Relaxed structures from a DFT study of Cl2 adsorbed on a free monolayer of MoS2, with one top S in 16 missing

They can include metastable forms and reference structures, such as a clean host or a free molecule. Learned potentials proposed many of the starting structures, and made any amorphous part.

A slab (Cl2Mo16S31), relaxed in r2SCAN+rVV10 with the first atom held:
49
Lattice="12.6927 0 0 -6.3464 10.9922 0 0 0 20" pbc="T T F"
S 1.587 0.916 5.052
S 6.333 9.178 5.006
S 4.75 0.936 5.102
S 7.919 0.936 5.1
S 11.078 0.916 5.054
S -0.013 3.68 5.079
S 3.17 3.679 5.09
S 6.335 3.68 5.101
S 9.497 3.677 5.093
S -1.601 6.431 5.079
S 1.576 6.432 5.079
S 4.771 6.426 5.056
S 7.897 6.426 5.055
S -3.195 9.198 5.052
S -0.011 9.188 5.09
S 3.168 9.2 5.055
Mo -0.013 1.818 6.609
Mo 3.15 1.843 6.643
Mo 9.512 1.839 6.646
Mo -1.604 4.595 6.635
Mo 1.579 4.596 6.635
Mo 4.754 4.607 6.646
Mo 7.913 4.608 6.647
Mo -3.213 7.362 6.61
Mo -0.012 7.351 6.635
Mo 3.188 7.362 6.61
Mo 6.334 7.401 6.574
Mo -4.819 10.067 6.572
Mo -1.611 10.088 6.643
Mo 1.585 10.096 6.646
Mo 4.795 10.067 6.573
Mo 6.339 1.853 6.658
S 1.527 0.863 8.165
S 4.736 0.927 8.187
S 7.932 0.929 8.21
S 11.139 0.863 8.165
S -0.013 3.66 8.175
S 3.156 3.684 8.2
S 6.335 3.693 8.211
S 9.511 3.684 8.199
S -1.618 6.441 8.175
S 1.593 6.441 8.175
S 4.786 6.504 8.165
S 7.882 6.505 8.165
S -3.27 9.173 8.165
S -0.013 9.173 8.2
S 3.244 9.175 8.165
Cl 5.229 1.031 10.94
Cl 5.706 1.134 12.915

A slab (Cl2Mo16S31), relaxed in r2SCAN+rVV10 with the first atom held:
49
Lattice="12.6927 0 0 -6.3464 10.9922 0 0 0 20" pbc="T T F"
S 1.587 0.916 5.052
S 4.767 6.427 5.049
S 7.896 6.427 5.049
S 6.331 9.178 5.003
S 4.747 0.934 5.097
S 7.916 0.934 5.097
S 11.076 0.916 5.052
S -0.015 3.679 5.076
S 3.166 3.675 5.087
S 6.332 3.678 5.099
S 9.497 3.675 5.087
S -1.604 6.431 5.076
S 1.573 6.431 5.076
S -3.196 9.2 5.051
S -0.015 9.189 5.089
S 3.166 9.2 5.052
Mo -0.015 1.819 6.607
Mo 3.154 1.839 6.643
Mo 9.509 1.839 6.643
Mo -1.606 4.595 6.632
Mo 1.576 4.595 6.632
Mo 4.746 4.611 6.64
Mo 7.917 4.611 6.64
Mo -3.215 7.362 6.606
Mo -0.015 7.351 6.632
Mo 3.185 7.362 6.606
Mo 6.331 7.4 6.569
Mo -4.822 10.066 6.57
Mo -1.614 10.095 6.643
Mo 1.584 10.095 6.643
Mo 4.792 10.066 6.57
Mo 6.331 1.844 6.655
S 1.527 0.863 8.162
S 4.735 0.927 8.208
S 7.928 0.927 8.208
S 11.136 0.863 8.162
S -0.015 3.66 8.172
S 3.154 3.684 8.197
S 6.332 3.694 8.184
S 9.509 3.684 8.197
S -1.621 6.441 8.172
S 1.591 6.441 8.172
S 4.783 6.506 8.162
S 7.88 6.506 8.162
S -3.272 9.174 8.162
S -0.015 9.174 8.196
S 3.242 9.174 8.162
Cl 6.324 3.181 10.937
Cl 6.317 2.686 12.909

A slab (Cl2Mo16S31), relaxed in r2SCAN+rVV10 with the first atom held:
49
Lattice="12.6927 0 0 -6.3464 10.9922 0 0 0 20" pbc="T T F"
S 1.587 0.916 5.052
S 6.334 9.178 5.007
S 4.751 0.936 5.101
S 7.92 0.935 5.101
S 11.078 0.915 5.056
S -0.013 3.68 5.08
S 3.17 3.679 5.09
S 6.335 3.681 5.101
S 9.498 3.676 5.094
S -1.601 6.431 5.08
S 1.577 6.431 5.079
S 4.771 6.426 5.056
S 7.897 6.426 5.056
S -3.195 9.198 5.052
S -0.01 9.187 5.091
S 3.169 9.2 5.056
Mo -0.012 1.818 6.61
Mo 3.15 1.843 6.642
Mo 9.513 1.839 6.648
Mo -1.604 4.595 6.636
Mo 1.579 4.596 6.636
Mo 4.754 4.607 6.647
Mo 7.913 4.608 6.648
Mo -3.213 7.361 6.61
Mo -0.012 7.351 6.636
Mo 3.188 7.361 6.611
Mo 6.334 7.401 6.574
Mo -4.819 10.067 6.572
Mo -1.611 10.088 6.642
Mo 1.585 10.095 6.647
Mo 4.795 10.067 6.574
Mo 6.339 1.853 6.658
S 1.529 0.864 8.165
S 4.737 0.927 8.184
S 7.931 0.928 8.211
S 11.14 0.863 8.166
S -0.012 3.66 8.176
S 3.157 3.683 8.2
S 6.334 3.693 8.211
S 9.511 3.684 8.2
S -1.618 6.441 8.176
S 1.593 6.441 8.176
S 4.786 6.504 8.166
S 7.882 6.505 8.166
S -3.27 9.174 8.165
S -0.013 9.173 8.2
S 3.244 9.174 8.166
Cl 4.864 1.137 10.957
Cl 4.986 1.336 12.978

A slab (Cl2Mo16S31), relaxed in r2SCAN+rVV10 with the first atom held:
49
Lattice="12.6927 0 0 -6.3464 10.9922 0 0 0 20" pbc="T T F"
S 1.587 0.916 5.052
S 6.333 9.178 5.006
S 4.751 0.937 5.102
S 7.92 0.936 5.101
S 11.078 0.916 5.055
S -0.012 3.68 5.079
S 3.17 3.679 5.091
S 6.335 3.68 5.101
S 9.498 3.676 5.093
S -1.601 6.431 5.078
S 1.576 6.431 5.079
S 4.77 6.426 5.055
S 7.896 6.426 5.054
S -3.195 9.199 5.051
S -0.011 9.188 5.09
S 3.168 9.2 5.055
Mo -0.013 1.818 6.61
Mo 3.15 1.842 6.643
Mo 9.513 1.839 6.647
Mo -1.604 4.595 6.635
Mo 1.579 4.596 6.636
Mo 4.754 4.607 6.646
Mo 7.914 4.609 6.647
Mo -3.213 7.362 6.608
Mo -0.012 7.352 6.635
Mo 3.187 7.361 6.61
Mo 6.334 7.401 6.573
Mo -4.819 10.067 6.572
Mo -1.612 10.089 6.642
Mo 1.585 10.095 6.646
Mo 4.795 10.067 6.573
Mo 6.34 1.853 6.659
S 1.528 0.863 8.165
S 4.737 0.927 8.187
S 7.932 0.928 8.211
S 11.14 0.863 8.166
S -0.013 3.66 8.175
S 3.156 3.684 8.2
S 6.335 3.695 8.211
S 9.511 3.685 8.2
S -1.619 6.442 8.174
S 1.593 6.441 8.175
S 4.786 6.505 8.165
S 7.882 6.506 8.165
S -3.27 9.173 8.164
S -0.014 9.173 8.199
S 3.244 9.174 8.165
Cl 4.384 0.431 10.918
Cl -2.313 10.933 12.86
